Computed properties of Ba2Sb3AsBi2 (P1)

This crystal was modelled from BaAs2P (C2/m; itself a constructed crystal) by replacing P by Bi, then replacing 75% of the As by Sb in an ordered pattern.

Method
We optimised the atoms and lattice with plane-wave r2SCAN in our DFT code. We then ran the hybrid HSE06 (VASP) on the result. For comparison we relaxed it with PBEsol (our DFT code) and the machine-learned potential PET-OMat-S.

Computing times, on virtual CPUs of a shared AMD EPYC server
Method | k-points | One run
r2SCAN (our DFT code) | 6×6×8 | 3.8 min on 2 CPUs
PBEsol (our DFT code) | 6×6×8 | 2.5 min on 2 CPUs
TASK (VASP) | 6×6×8 | not given
HSE06 (VASP) | 3×3×5 | not given
PET-OMat-S | n/a | under 1 s on 1 CPU
One run is the wall time to compute the 8-atom cell from scratch, at fixed geometry with those k-points, plus any analysis of its bands, orbitals and charges, which differs between methods.

Spin-orbit coupling is left out of the properties listed below, though the crystal holds Bi and Sb.

Structure
data_Ba2Sb3AsBi2
_symmetry_space_group_name_H-M 'P1'
_symmetry_Int_Tables_number 1
_cell_length_a 5.416
_cell_length_b 7.797
_cell_length_c 8.022
_cell_angle_alpha 67.59
_cell_angle_beta 71.42
_cell_angle_gamma 71.98
loop_
_atom_site_label
_atom_site_fract_x
_atom_site_fract_y
_atom_site_fract_z
Bi1 0.0367 0.3811 0.3879
Bi2 0.9487 0.6048 0.6379
Sb1 0.3244 0.315 0.8497
Sb2 0.7069 0.6684 0.1384
As1 0.7143 0.1389 0.6335
Sb3 0.2771 0.8635 0.3553
Ba1 0.7158 0.1702 0.1815
Ba2 0.2762 0.8581 0.8159

Properties
Property | Method and value
Band gap (eV) | r2SCAN gives 0.15, HSE06 gives 0.36, PBEsol gives 0.00
Formation energy (eV/atom) | r2SCAN gives −0.611, PBEsol gives −0.483, PET-OMat-S gives −0.443
Volume per atom (Å³) | r2SCAN gives 36.25, PBEsol gives 33.78, PET-OMat-S gives 36.76
Bulk modulus (GPa) | PET-OMat-S gives 25

Stability
At 0 K, r2SCAN finds no imaginary vibration at the zone centre, though PET-OMat-S finds a vibration that is very soft or unstable. Its r2SCAN energy of mixing from BaAs2Bi and BaSb2Bi in the C2/m structure is +3 meV/atom.